Relaxed point defects in Cu4LiBeMg9Al5Te20 (P1)

Each is one defect in a periodic cell, named by the atoms that it adds and removes. Nearby atoms may have rearranged, and its site needn't be the most stable one. Unless it was free, the lattice is the bulk crystal's, which may come from another functional.

One Te vacancy (Al10Be2Cu8Li2Mg18Te39, charge +2), relaxed in r2SCAN+rVV10:
79
Lattice="-0.0036 0.0023 -12.2906 -13.9016 0.0103 -0.0028 -0.0103 13.9193 -0.0039" pbc="T T T"
Cu -13.879 0.061 -12.279
Cu -5.487 2.931 -12.218
Cu -11.092 5.573 -12.194
Te -4.989 7.535 -11.056
Te -9.001 6.401 -10.909
Te -11.892 0.712 -10.792
Te -7.46 2.039 -10.776
Te -6.388 11.926 -10.791
Te -1.932 13.141 -10.813
Te -3.42 3.434 -10.722
Te -13.065 4.678 -10.734
Te -0.953 9.083 -10.732
Te -10.456 10.379 -10.691
Al -4.851 5.297 -9.791
Mg -13.216 7.172 -9.707
Mg -8.419 4.184 -9.287
Mg -5.608 9.706 -9.345
Al -12.473 2.646 -9.153
Al -9.639 8.375 -9.239
Al -1.344 11.186 -9.171
Al -6.954 13.918 -9.193
Mg -2.756 1.216 -9.092
Mg -11.156 12.549 -9.112
Te -3.467 10.542 -7.775
Te -6.241 5.013 -7.669
Te -7.649 8.967 -7.662
Te -4.941 0.498 -7.573
Te -0.548 1.931 -7.557
Te -10.475 3.353 -7.641
Te -11.651 7.85 -7.614
Te -8.979 13.392 -7.617
Te -13.34 11.886 -7.495
Cu -6.997 7.005 -6.179
Cu -12.437 9.877 -6.192
Cu -9.825 1.388 -6.102
Mg -5.651 2.735 -6.14
Li -1.359 4.012 -6.087
Mg -11.09 5.573 -6.13
Mg -8.289 11.182 -6.119
Cu -4.09 12.431 -6.114
Be -0.022 13.885 -6.137
Mg -2.916 8.935 -5.688
Te -11.902 0.577 -4.808
Te -2.058 13.34 -4.787
Te -7.862 2.168 -4.596
Te -3.48 3.453 -4.59
Te -13.307 5.004 -4.604
Te -8.879 6.216 -4.62
Te -5.035 7.647 -4.622
Te -0.439 9.025 -4.627
Te -10.504 10.482 -4.615
Te -6.059 11.734 -4.568
Al -11.181 12.562 -3.17
Mg -6.919 0.028 -3.085
Al -2.759 1.386 -3.127
Mg -12.498 2.753 -3.145
Mg -1.342 11.219 -3.101
Al -8.359 4.204 -3.009
Mg -4.234 5.56 -2.955
Al -13.885 6.996 -3.023
Mg -9.744 8.324 -3.021
Al -5.608 9.664 -3.007
Te -0.736 1.949 -1.55
Te -3.523 10.337 -1.553
Te -9.152 13.157 -1.642
Te -4.79 0.927 -1.513
Te -10.419 3.637 -1.501
Te -2.042 6.439 -1.5
Te -13.151 12.036 -1.517
Te -11.894 7.533 -1.412
Te -7.564 8.952 -1.405
Te -6.41 4.908 -1.338
Mg -1.318 4.203 -0.1
Be -7.036 6.957 -0.084
Mg -9.686 1.411 -0.029
Cu -2.877 8.374 -0.039
Mg -12.633 9.807 -0.017
Li -8.451 11.117 -0.033
Mg -4.186 12.576 -0.031

One Te vacancy (Al10Be2Cu8Li2Mg18Te39, charge -2), loosely relaxed in r2SCAN+rVV10:
79
Lattice="-0.0036 0.0023 -12.2906 -13.9016 0.0103 -0.0028 -0.0103 13.9193 -0.0039" pbc="T T T"
Cu -5.585 2.864 -12.254
Mg -12.556 9.739 -12.27
Mg -4.241 12.547 -12.29
Mg -9.76 1.4 -12.243
Mg -1.184 4.144 -12.153
Be -6.954 6.926 -12.242
Cu -11.033 5.517 -12.146
Te -12.028 0.66 -10.858
Te -4.9 7.556 -10.947
Te -3.543 3.512 -10.782
Te -8.936 6.344 -10.821
Te -1.996 13.132 -10.795
Te -7.567 2.19 -10.708
Te -0.869 9.078 -10.727
Te -6.447 11.987 -10.715
Te -10.421 10.401 -10.631
Te -12.889 4.612 -10.534
Al -4.181 5.592 -9.298
Mg -5.601 9.737 -9.287
Al -7.046 0.129 -9.176
Mg -2.842 1.322 -9.16
Mg -13.75 6.907 -9.244
Al -9.682 8.319 -9.221
Al -1.404 11.146 -9.165
Mg -11.215 12.621 -9.115
Al -12.269 2.442 -8.803
Mg -8.573 4.206 -8.821
Te -2.12 6.156 -7.779
Te -6.147 5.113 -7.667
Te -3.48 10.559 -7.654
Te -5.01 0.593 -7.573
Cu -10.241 2.557 -7.6
Te -11.614 7.617 -7.603
Te -7.708 9.052 -7.613
Te -9.15 13.795 -7.613
Te -0.701 1.825 -7.532
Te -13.369 11.796 -7.477
Mg -10.608 5.008 -6.609
Li -1.324 4.078 -6.151
Mg -2.741 8.317 -6.181
Cu -12.446 9.69 -6.215
Mg -8.405 11.407 -6.217
Mg -5.668 2.878 -6.095
Cu -6.932 7.043 -6.119
Cu -4.187 12.528 -6.106
Be -0.114 13.841 -6.108
Te -11.938 0.566 -4.887
Te -13.039 4.922 -4.766
Te -0.493 8.899 -4.657
Te -10.525 10.497 -4.654
Te -2.129 13.296 -4.722
Te -7.931 2.266 -4.641
Te -8.896 6.234 -4.645
Te -4.94 7.702 -4.6
Te -6.157 11.78 -4.573
Te -3.434 3.451 -4.54
Mg -12.476 2.715 -3.186
Mg -1.407 11.083 -3.169
Al -11.258 12.589 -3.222
Mg -7.006 0.135 -3.135
Al -2.776 1.384 -3.081
Al -13.744 6.859 -3.12
Al -8.313 4.264 -3.008
Mg -9.707 8.33 -3.046
Al -5.591 9.691 -3.028
Mg -4.164 5.594 -2.914
Te -9.21 13.173 -1.662
Te -13.199 11.903 -1.58
Te -4.842 0.876 -1.507
Te -0.729 1.951 -1.539
Te -10.386 3.611 -1.508
Te -1.88 6.337 -1.478
Te -3.532 10.314 -1.518
Te -11.818 7.479 -1.423
Te -7.514 8.913 -1.38
Te -6.366 4.932 -1.318
Li -8.446 11.118 -0.051
Cu -0.07 13.851 -0.087
Cu -2.81 8.308 -0.028

One Te vacancy (Al10Be2Cu8Li2Mg18Te39, charge +1, atomic moments summing to 0.4 μB), relaxed in r2SCAN+rVV10:
79
Lattice="-0.0036 0.0023 -12.2906 -13.9016 0.0103 -0.0028 -0.0103 13.9193 -0.0039" pbc="T T T"
Cu -13.878 0.061 -12.275
Cu -11.078 5.589 -12.166
Cu -5.444 3.062 -12.054
Te -4.972 7.524 -11.05
Te -8.981 6.409 -10.891
Te -11.888 0.71 -10.784
Te -13.062 4.658 -10.756
Te -6.37 11.909 -10.775
Te -1.924 13.123 -10.81
Te -7.463 2.026 -10.733
Te -0.944 9.068 -10.746
Te -10.449 10.379 -10.69
Te -3.316 3.507 -10.587
Al -5.432 5.026 -10.232
Mg -13.172 7.159 -9.761
Mg -5.597 9.643 -9.373
Mg -8.281 4.241 -9.196
Al -9.628 8.373 -9.233
Al -1.342 11.163 -9.175
Al -6.944 13.898 -9.181
Mg -2.77 1.228 -9.125
Al -12.466 2.653 -9.146
Mg -11.149 12.547 -9.106
Te -3.472 10.535 -7.783
Te -10.447 3.365 -7.663
Te -7.643 8.964 -7.652
Te -4.937 0.499 -7.561
Te -0.546 1.919 -7.559
Te -6.102 5.041 -7.636
Te -11.658 7.843 -7.624
Te -8.976 13.383 -7.602
Te -13.34 11.88 -7.494
Mg -5.679 2.768 -6.164
Cu -7.008 6.966 -6.19
Cu -12.442 9.866 -6.191
Cu -9.821 1.404 -6.107
Li -1.409 4.037 -6.149
Mg -11.094 5.565 -6.136
Mg -8.279 11.173 -6.113
Cu -4.086 12.422 -6.118
Be -0.022 13.886 -6.133
Mg -2.934 8.95 -5.68
Te -11.895 0.577 -4.81
Te -2.058 13.335 -4.78
Te -7.862 2.157 -4.583
Te -3.484 3.432 -4.587
Te -13.329 4.995 -4.628
Te -8.897 6.216 -4.615
Te -5.049 7.657 -4.619
Te -0.448 9.017 -4.625
Te -10.506 10.483 -4.615
Te -6.055 11.748 -4.559
Mg -12.491 2.763 -3.154
Al -11.167 12.568 -3.168
Mg -6.881 0.048 -3.052
Al -2.77 1.381 -3.107
Mg -1.334 11.218 -3.103
Al -8.351 4.205 -3.011
Mg -4.231 5.558 -2.971
Al -13.895 6.979 -3.023
Mg -9.747 8.322 -3.021
Al -5.605 9.67 -3.003
Te -0.719 1.942 -1.564
Te -3.515 10.355 -1.562
Te -9.142 13.17 -1.635
Te -4.787 0.987 -1.451
Te -10.415 3.646 -1.497
Te -2.042 6.429 -1.497
Te -13.141 12.037 -1.52
Te -11.897 7.527 -1.414
Te -7.58 8.974 -1.422
Te -6.407 4.929 -1.344
Mg -1.364 4.167 -0.086
Be -6.986 7.016 -0.069
Mg -9.676 1.425 -0.01
Cu -2.899 8.376 -0.05
Mg -12.627 9.809 -0.016
Li -8.435 11.13 -0.025
Mg -4.187 12.592 -0.033

One Te vacancy (Al10Be2Cu8Li2Mg18Te39, charge -1, atomic moments summing to 0.4 μB), loosely relaxed in r2SCAN+rVV10:
79
Lattice="-0.0036 0.0023 -12.2906 -13.9016 0.0103 -0.0028 -0.0103 13.9193 -0.0039" pbc="T T T"
Mg -9.727 1.394 -12.279
Cu -5.566 2.862 -12.278
Be -6.963 6.907 -12.26
Mg -12.565 9.744 -12.278
Mg -1.213 4.143 -12.154
Cu -11.03 5.527 -12.162
Te -4.921 7.543 -10.959
Te -11.953 0.702 -10.792
Te -3.555 3.502 -10.771
Te -8.954 6.335 -10.822
Te -1.978 13.152 -10.777
Te -7.543 2.165 -10.727
Te -0.877 9.087 -10.732
Te -6.426 11.978 -10.721
Te -10.42 10.386 -10.641
Te -12.889 4.654 -10.542
Al -4.236 5.578 -9.304
Mg -5.596 9.725 -9.287
Al -6.999 0.116 -9.184
Mg -13.805 6.932 -9.221
Al -9.689 8.316 -9.216
Al -1.406 11.148 -9.161
Mg -2.768 1.352 -9.138
Mg -11.199 12.578 -9.103
Al -12.219 2.565 -8.871
Mg -8.562 4.164 -8.936
Te -2.179 6.154 -7.78
Te -6.214 5.087 -7.659
Te -3.478 10.556 -7.655
Te -4.965 0.598 -7.578
Te -11.632 7.603 -7.605
Te -7.714 9.042 -7.617
Te -9.114 13.762 -7.623
Te -0.564 1.87 -7.53
Cu -10.194 2.494 -7.494
Te -13.361 11.786 -7.477
Mg -10.779 5.028 -6.506
Li -1.366 4.084 -6.164
Mg -2.756 8.324 -6.165
Cu -12.457 9.676 -6.202
Mg -8.392 11.378 -6.192
Mg -5.664 2.86 -6.091
Cu -6.948 7.045 -6.119
Cu -4.159 12.527 -6.108
Be -0.062 13.84 -6.109
Te -11.907 0.575 -4.877
Te -7.988 2.273 -4.708
Te -13.11 4.909 -4.735
Te -8.929 6.211 -4.685
Te -10.532 10.491 -4.654
Te -2.097 13.314 -4.74
Te -4.96 7.693 -4.6
Te -0.503 8.91 -4.644
Te -6.136 11.773 -4.586
Te -3.441 3.447 -4.537
Mg -7.016 0.134 -3.188
Mg -12.495 2.703 -3.164
Mg -1.389 11.113 -3.151
Al -11.237 12.583 -3.214
Al -2.772 1.381 -3.082
Al -13.769 6.879 -3.099
Mg -9.717 8.32 -3.065
Al -8.336 4.257 -3.031
Al -5.59 9.689 -3.022
Mg -4.166 5.597 -2.915
Te -9.183 13.164 -1.67
Te -4.859 0.873 -1.538
Te -0.735 1.948 -1.514
Te -10.395 3.61 -1.512
Te -1.894 6.344 -1.46
Te -3.527 10.321 -1.517
Te -13.178 11.955 -1.545
Te -11.825 7.484 -1.429
Te -7.528 8.896 -1.392
Te -6.38 4.914 -1.343
Li -8.43 11.106 -0.051
Cu -2.825 8.318 -0.017
Mg -4.22 12.561 -0.004
Cu -0.031 13.893 -0.02

One Te vacancy (Al10Be2Cu8Li2Mg18Te39, charge -3, atomic moments summing to 0.3 μB), loosely relaxed in r2SCAN+rVV10:
79
Lattice="-0.0036 0.0023 -12.2906 -13.9016 0.0103 -0.0028 -0.0103 13.9193 -0.0039" pbc="T T T"
Cu -5.538 2.857 -12.284
Cu -2.848 8.335 -12.262
Mg -12.554 9.734 -12.259
Mg -4.244 12.548 -12.294
Mg -9.77 1.396 -12.24
Cu -11.037 5.538 -12.154
Be -6.963 6.924 -12.234
Mg -1.179 4.144 -12.141
Te -12.045 0.671 -10.877
Te -4.928 7.56 -10.915
Te -7.514 2.153 -10.784
Te -3.533 3.509 -10.767
Te -8.936 6.34 -10.822
Te -2.003 13.139 -10.799
Te -0.87 9.083 -10.712
Te -6.444 11.975 -10.714
Te -10.416 10.401 -10.623
Te -12.881 4.631 -10.539
Al -4.182 5.59 -9.279
Mg -5.613 9.738 -9.267
Al -7.052 0.133 -9.189
Mg -13.738 6.908 -9.232
Al -9.691 8.307 -9.214
Al -1.398 11.158 -9.164
Mg -2.827 1.322 -9.141
Mg -11.217 12.647 -9.138
Mg -8.598 4.116 -8.878
Al -12.158 2.489 -8.78
Te -2.115 6.161 -7.77
Te -6.178 5.105 -7.691
Te -3.477 10.563 -7.654
Te -5.016 0.595 -7.577
Te -0.664 1.831 -7.557
Cu -10.155 2.565 -7.591
Te -11.607 7.601 -7.587
Te -7.716 9.044 -7.603
Te -9.156 13.811 -7.623
Te -13.358 11.802 -7.486
Mg -10.662 4.888 -6.57
Li -1.296 4.065 -6.153
Mg -2.729 8.327 -6.171
Cu -12.446 9.682 -6.219
Mg -8.418 11.417 -6.232
Mg -5.68 2.887 -6.103
Cu -6.935 7.03 -6.115
Cu -4.189 12.532 -6.105
Be -0.102 13.853 -6.126
Te -11.929 0.551 -4.883
Te -13.032 4.95 -4.771
Te -2.12 13.305 -4.739
Te -7.921 2.263 -4.628
Te -3.436 3.473 -4.554
Te -8.906 6.234 -4.645
Te -4.938 7.703 -4.602
Te -0.499 8.914 -4.645
Te -10.523 10.482 -4.649
Te -6.164 11.78 -4.575
Mg -12.46 2.738 -3.231
Mg -1.41 11.094 -3.179
Al -11.276 12.571 -3.222
Mg -7.006 0.135 -3.127
Al -2.76 1.398 -3.106
Al -13.818 6.833 -3.091
Al -8.323 4.271 -3.009
Mg -9.719 8.314 -3.035
Al -5.592 9.693 -3.026
Mg -4.166 5.599 -2.902
Te -9.22 13.17 -1.668
Te -0.716 1.968 -1.561
Te -13.211 11.892 -1.569
Te -4.815 0.869 -1.53
Te -10.392 3.615 -1.508
Te -3.531 10.315 -1.517
Te -1.946 6.354 -1.397
Te -11.847 7.49 -1.423
Te -7.514 8.915 -1.377
Te -6.369 4.932 -1.318
Li -8.447 11.12 -0.052
Cu -0.08 13.859 -0.104

One Mg vacancy (Al10Be2Cu8Li2Mg17Te40, charge -2), relaxed in r2SCAN+rVV10:
79
Lattice="-0.0036 0.0023 -12.2906 -13.9016 0.0103 -0.0028 -0.0103 13.9193 -0.0039" pbc="T T T"
Cu -2.88 8.377 -12.271
Mg -12.599 9.767 -12.27
Cu -11.078 5.58 -12.243
Te -8.995 6.406 -10.933
Te -4.951 7.536 -10.942
Te -11.933 0.724 -10.786
Te -7.475 2.019 -10.809
Te -3.578 3.509 -10.771
Te -1.954 13.169 -10.769
Te -13.054 4.818 -10.71
Te -0.909 9.153 -10.742
Te -10.402 10.418 -10.701
Te -6.334 11.892 -10.713
Mg -8.317 4.224 -9.301
Al -4.165 5.606 -9.268
Al -6.915 0.013 -9.188
Mg -2.756 1.37 -9.169
Al -12.514 2.733 -9.186
Mg -0.14 6.97 -9.16
Al -9.707 8.349 -9.242
Mg -5.437 9.705 -9.18
Al -1.499 11.16 -9.101
Mg -11.194 12.55 -9.092
Te -10.455 3.386 -7.687
Te -6.222 5.022 -7.69
Te -2.333 6.367 -7.67
Te -11.772 7.831 -7.697
Te -7.68 8.903 -7.667
Te -4.914 0.561 -7.588
Te -8.97 13.387 -7.617
Te -0.548 1.975 -7.545
Te -3.362 10.392 -7.523
Te -13.362 11.862 -7.492
Li -1.459 4.249 -6.268
Cu -4.088 12.441 -6.191
Be -0.029 13.879 -6.17
Cu -9.819 1.421 -6.12
Mg -5.605 2.827 -6.138
Mg -11.124 5.624 -6.147
Cu -6.841 6.994 -6.077
Cu -12.597 9.769 -6.095
Mg -8.29 11.125 -6.134
Te -11.896 0.575 -4.806
Te -4.789 7.783 -4.78
Te -0.711 8.863 -4.791
Te -2.055 13.344 -4.794
Te -7.842 2.195 -4.598
Te -13.305 4.973 -4.599
Te -8.871 6.237 -4.644
Te -10.548 10.452 -4.646
Te -6.07 11.732 -4.595
Te -3.435 3.465 -4.547
Mg -1.385 11.034 -3.273
Al -11.217 12.518 -3.179
Al -2.743 1.382 -3.135
Mg -12.522 2.764 -3.147
Mg -4.227 5.732 -3.063
Al -0.006 7.065 -3.1
Al -5.517 9.583 -3.107
Mg -6.943 13.919 -3.134
Al -8.34 4.252 -3.011
Mg -9.704 8.332 -3.007
Te -3.508 10.334 -1.559
Te -13.218 11.951 -1.58
Te -9.169 13.131 -1.649
Te -4.791 0.846 -1.549
Te -0.738 1.949 -1.517
Te -10.406 3.613 -1.511
Te -2.012 6.43 -1.483
Te -11.881 7.538 -1.464
Te -6.363 4.923 -1.373
Te -7.48 8.917 -1.426
Mg -9.713 1.383 -0.02
Cu -5.527 2.851 -0.048
Mg -1.359 4.199 -0.002
Be -6.944 6.946 -0.014
Li -8.349 11.086 -0.039
Mg -4.159 12.531 -0.018
Cu -13.907 13.902 -0.025

One Mg vacancy (Al10Be2Cu8Li2Mg17Te40, charge -1, atomic moments summing to 0.7 μB), relaxed in r2SCAN+rVV10:
79
Lattice="-0.0036 0.0023 -12.2906 -13.9016 0.0103 -0.0028 -0.0103 13.9193 -0.0039" pbc="T T T"
Cu -2.879 8.377 -12.269
Mg -12.596 9.77 -12.269
Cu -11.085 5.583 -12.247
Te -8.996 6.403 -10.94
Te -4.949 7.53 -10.949
Te -11.932 0.724 -10.79
Te -7.464 2.01 -10.806
Te -3.576 3.513 -10.767
Te -1.956 13.17 -10.77
Te -13.054 4.82 -10.712
Te -0.908 9.15 -10.743
Te -10.398 10.414 -10.699
Te -6.329 11.875 -10.709
Mg -8.323 4.212 -9.309
Al -4.163 5.608 -9.27
Al -9.705 8.343 -9.251
Mg -2.742 1.375 -9.171
Al -12.512 2.731 -9.19
Mg -0.136 6.965 -9.169
Mg -5.451 9.679 -9.192
Al -6.926 13.915 -9.193
Al -1.48 11.162 -9.115
Mg -11.186 12.555 -9.099
Te -10.453 3.385 -7.689
Te -6.217 5.01 -7.694
Te -2.339 6.408 -7.669
Te -11.767 7.825 -7.702
Te -7.677 8.898 -7.658
Te -4.9 0.545 -7.597
Te -8.969 13.39 -7.613
Te -0.545 1.985 -7.546
Te -3.371 10.418 -7.529
Te -13.363 11.87 -7.493
Li -1.458 4.267 -6.28
Cu -4.092 12.448 -6.169
Be -0.032 13.891 -6.17
Cu -9.822 1.423 -6.12
Mg -5.605 2.81 -6.128
Mg -11.106 5.62 -6.148
Cu -6.822 6.982 -6.09
Cu -12.593 9.771 -6.115
Mg -8.307 11.126 -6.138
Te -11.899 0.58 -4.809
Te -4.77 7.797 -4.779
Te -0.699 8.895 -4.776
Te -2.057 13.363 -4.786
Te -7.846 2.189 -4.599
Te -3.429 3.471 -4.559
Te -13.3 4.972 -4.608
Te -8.845 6.236 -4.638
Te -10.567 10.442 -4.636
Te -6.084 11.726 -4.591
Mg -1.406 11.071 -3.251
Al -11.228 12.527 -3.179
Al -2.749 1.399 -3.125
Mg -12.52 2.763 -3.14
Mg -4.236 5.712 -3.065
Al -0.022 7.033 -3.097
Al -5.52 9.591 -3.093
Mg -6.95 13.921 -3.126
Al -8.334 4.24 -3.006
Mg -9.705 8.321 -3.001
Te -9.175 13.118 -1.651
Te -3.509 10.334 -1.552
Te -13.222 11.953 -1.577
Te -4.796 0.852 -1.547
Te -0.74 1.95 -1.513
Te -10.401 3.613 -1.506
Te -2.028 6.43 -1.486
Te -11.895 7.539 -1.47
Te -6.36 4.918 -1.369
Te -7.479 8.914 -1.427
Mg -9.707 1.376 -0.021
Cu -5.525 2.852 -0.043
Mg -1.36 4.198 -0.001
Be -6.945 6.94 -0.021
Li -8.346 11.083 -0.038
Mg -4.164 12.537 -0.016
Cu -13.909 13.9 -0.021

One Be vacancy (Al10BeCu8Li2Mg18Te40, charge -2), relaxed in r2SCAN+rVV10:
79
Lattice="-0.0036 0.0023 -12.2906 -13.9016 0.0103 -0.0028 -0.0103 13.9193 -0.0039" pbc="T T T"
Mg -1.404 4.188 -12.291
Mg -12.525 9.766 -12.279
Cu -11.066 5.578 -12.189
Cu -2.878 8.375 -12.201
Te -4.936 7.514 -10.958
Te -9.029 6.449 -10.921
Te -11.92 0.733 -10.785
Te -7.476 2.042 -10.792
Te -3.608 3.519 -10.777
Te -0.857 9.161 -10.753
Te -1.955 13.18 -10.778
Te -13.079 4.777 -10.742
Te -10.382 10.402 -10.677
Te -6.37 11.903 -10.727
Mg -8.352 4.314 -9.354
Al -4.216 5.667 -9.331
Al -9.75 8.265 -9.252
Mg -5.556 9.608 -9.314
Al -6.938 0.027 -9.204
Mg -2.763 1.402 -9.191
Al -12.5 2.733 -9.185
Mg -13.905 6.989 -9.242
Al -1.403 11.18 -9.16
Mg -11.169 12.543 -9.128
Te -10.45 3.383 -7.694
Te -6.205 5.022 -7.702
Te -2.175 6.144 -7.738
Te -7.72 8.907 -7.67
Te -3.463 10.558 -7.673
Te -4.918 0.595 -7.619
Te -0.545 1.949 -7.559
Te -11.796 7.834 -7.637
Te -8.978 13.379 -7.625
Te -13.35 11.876 -7.495
Li -1.413 4.108 -6.154
Cu -6.938 6.959 -6.153
Mg -2.778 8.332 -6.161
Mg -8.301 11.127 -6.151
Cu -4.096 12.545 -6.152
Be -0.017 13.891 -6.163
Cu -9.837 1.409 -6.146
Mg -5.632 2.83 -6.136
Mg -11.099 5.603 -6.14
Cu -12.518 9.825 -6.147
Te -11.9 0.586 -4.81
Te -2.043 13.358 -4.793
Te -7.864 2.158 -4.639
Te -13.301 4.971 -4.588
Te -8.887 6.205 -4.623
Te -4.978 7.702 -4.636
Te -0.556 8.99 -4.635
Te -10.534 10.469 -4.626
Te -6.063 11.781 -4.649
Te -3.455 3.456 -4.537
Al -11.193 12.546 -3.178
Mg -6.941 0.019 -3.132
Al -2.763 1.38 -3.118
Mg -12.498 2.758 -3.115
Mg -1.415 11.173 -3.138
Al -8.275 4.199 -3.002
Al -13.893 6.994 -3.022
Mg -9.61 8.354 -2.984
Al -5.631 9.713 -3.047
Mg -4.325 5.588 -2.91
Te -3.515 10.308 -1.554
Te -9.17 13.169 -1.642
Te -4.782 0.798 -1.542
Te -0.749 1.953 -1.524
Te -10.405 3.63 -1.521
Te -2.039 6.438 -1.472
Te -11.855 7.528 -1.47
Te -13.173 11.976 -1.544
Te -7.454 8.95 -1.438
Te -6.443 4.878 -1.336
Cu -5.547 2.827 -0.106
Li -8.364 11.066 -0.103
Cu -13.886 0.01 -0.009
Mg -9.702 1.431 -0.021
Mg -4.176 12.493 -0.005

One Be vacancy (Al10BeCu8Li2Mg18Te40, charge -1, atomic moments summing to 0.7 μB), relaxed in r2SCAN+rVV10:
79
Lattice="-0.0036 0.0023 -12.2906 -13.9016 0.0103 -0.0028 -0.0103 13.9193 -0.0039" pbc="T T T"
Mg -12.541 9.774 -12.278
Cu -11.066 5.571 -12.202
Cu -2.876 8.386 -12.221
Te -9.018 6.457 -10.926
Te -4.925 7.544 -10.947
Te -11.922 0.729 -10.785
Te -7.479 2.046 -10.796
Te -3.6 3.526 -10.783
Te -1.953 13.18 -10.783
Te -13.058 4.777 -10.73
Te -0.878 9.152 -10.742
Te -10.391 10.401 -10.677
Te -6.377 11.912 -10.734
Mg -8.374 4.296 -9.354
Al -4.241 5.645 -9.327
Mg -5.573 9.644 -9.294
Al -6.938 0.028 -9.201
Mg -2.76 1.394 -9.187
Al -12.497 2.719 -9.177
Mg -0.007 6.97 -9.231
Al -9.754 8.278 -9.246
Al -1.412 11.189 -9.154
Mg -11.17 12.546 -9.123
Te -2.194 6.144 -7.752
Te -10.452 3.382 -7.688
Te -6.229 5.022 -7.709
Te -7.721 8.903 -7.662
Te -3.465 10.56 -7.663
Te -4.918 0.595 -7.617
Te -0.548 1.953 -7.559
Te -11.795 7.835 -7.635
Te -8.977 13.383 -7.625
Te -13.349 11.872 -7.491
Li -1.417 4.111 -6.161
Cu -6.936 6.957 -6.15
Mg -2.766 8.331 -6.163
Be -0.018 13.894 -6.167
Cu -9.839 1.408 -6.148
Mg -5.633 2.829 -6.137
Mg -11.1 5.601 -6.137
Cu -12.511 9.826 -6.141
Mg -8.304 11.131 -6.149
Cu -4.098 12.547 -6.146
Te -11.899 0.583 -4.813
Te -2.044 13.366 -4.797
Te -7.864 2.154 -4.643
Te -13.302 4.969 -4.59
Te -8.877 6.201 -4.622
Te -4.97 7.698 -4.645
Te -0.543 8.985 -4.63
Te -10.528 10.462 -4.619
Te -6.062 11.778 -4.647
Te -3.456 3.46 -4.545
Mg -1.404 11.181 -3.151
Al -11.194 12.546 -3.177
Mg -6.95 0.013 -3.134
Al -2.761 1.388 -3.124
Mg -12.504 2.751 -3.119
Al -5.616 9.706 -3.056
Al -8.275 4.186 -3.008
Al -13.886 6.986 -3.023
Mg -9.604 8.342 -2.984
Mg -4.319 5.582 -2.922
Te -4.791 0.815 -1.555
Te -3.51 10.327 -1.559
Te -9.168 13.155 -1.64
Te -0.75 1.952 -1.523
Te -10.398 3.623 -1.521
Te -2.038 6.436 -1.475
Te -11.845 7.533 -1.461
Te -13.174 11.981 -1.545
Te -7.434 8.934 -1.433
Te -6.439 4.884 -1.333
Cu -5.542 2.827 -0.095
Li -8.367 11.057 -0.097
Cu -13.885 0.014 -0.009
Mg -9.705 1.414 -0.021
Mg -1.381 4.187 -0.004
Mg -4.18 12.512 -0.004

One Al vacancy (Al9Be2Cu8Li2Mg18Te40, charge -3), relaxed in r2SCAN+rVV10:
79
Lattice="-0.0036 0.0023 -12.2906 -13.9016 0.0103 -0.0028 -0.0103 13.9193 -0.0039" pbc="T T T"
Cu -5.535 2.84 -12.27
Be -6.976 6.921 -12.273
Cu -2.86 8.365 -12.264
Mg -12.57 9.782 -12.269
Mg -4.161 12.576 -12.26
Cu -13.788 13.926 -12.28
Mg -9.845 1.314 -12.231
Mg -1.203 4.247 -12.195
Cu -11.155 5.587 -12.237
Te -9.003 6.384 -10.929
Te -4.938 7.525 -10.946
Te -7.515 2.035 -10.809
Te -3.529 3.489 -10.775
Te -1.935 13.211 -10.787
Te -11.986 0.87 -10.721
Te -12.97 4.736 -10.67
Te -0.903 9.161 -10.739
Te -10.415 10.426 -10.661
Te -6.379 11.933 -10.743
Mg -13.833 6.906 -9.391
Al -4.211 5.547 -9.314
Al -9.732 8.324 -9.269
Mg -5.576 9.705 -9.286
Al -6.971 0.056 -9.18
Mg -8.461 4.167 -9.193
Al -1.388 11.224 -9.168
Mg -11.25 12.715 -9.221
Mg -2.618 1.404 -9.041
Te -10.575 3.344 -7.775
Te -2.17 6.171 -7.808
Te -6.217 5.006 -7.71
Te -11.751 7.785 -7.684
Te -7.7 8.904 -7.671
Te -3.466 10.572 -7.67
Te -4.924 0.575 -7.62
Te -9.007 13.413 -7.619
Te -0.469 1.921 -7.533
Te -13.352 11.874 -7.496
Be -0.093 0.031 -6.173
Cu -9.837 1.533 -6.166
Li -1.388 4.026 -6.237
Mg -11.033 5.471 -6.243
Cu -6.935 6.94 -6.153
Mg -2.751 8.327 -6.207
Cu -12.498 9.795 -6.226
Mg -8.324 11.166 -6.191
Mg -5.623 2.806 -6.135
Cu -4.13 12.54 -6.109
Te -11.898 0.577 -4.821
Te -0.538 8.976 -4.672
Te -10.533 10.474 -4.663
Te -2.083 13.327 -4.733
Te -7.842 2.192 -4.599
Te -13.28 4.981 -4.623
Te -8.887 6.221 -4.617
Te -4.96 7.683 -4.642
Te -6.106 11.734 -4.593
Te -3.451 3.455 -4.546
Al -11.207 12.561 -3.198
Mg -6.941 0.042 -3.104
Al -2.728 1.396 -3.091
Mg -12.51 2.75 -3.14
Al -13.872 6.976 -3.064
Mg -1.389 11.15 -3.149
Al -8.366 4.215 -2.993
Mg -9.712 8.346 -3.045
Al -5.555 9.673 -3.036
Mg -4.21 5.584 -2.945
Te -9.159 13.136 -1.662
Te -13.174 11.959 -1.563
Te -4.795 0.859 -1.527
Te -0.735 1.962 -1.499
Te -10.404 3.602 -1.491
Te -2.007 6.421 -1.478
Te -11.863 7.566 -1.484
Te -3.522 10.337 -1.518
Te -7.497 8.914 -1.404
Te -6.39 4.898 -1.33
Li -8.411 11.101 -0.04
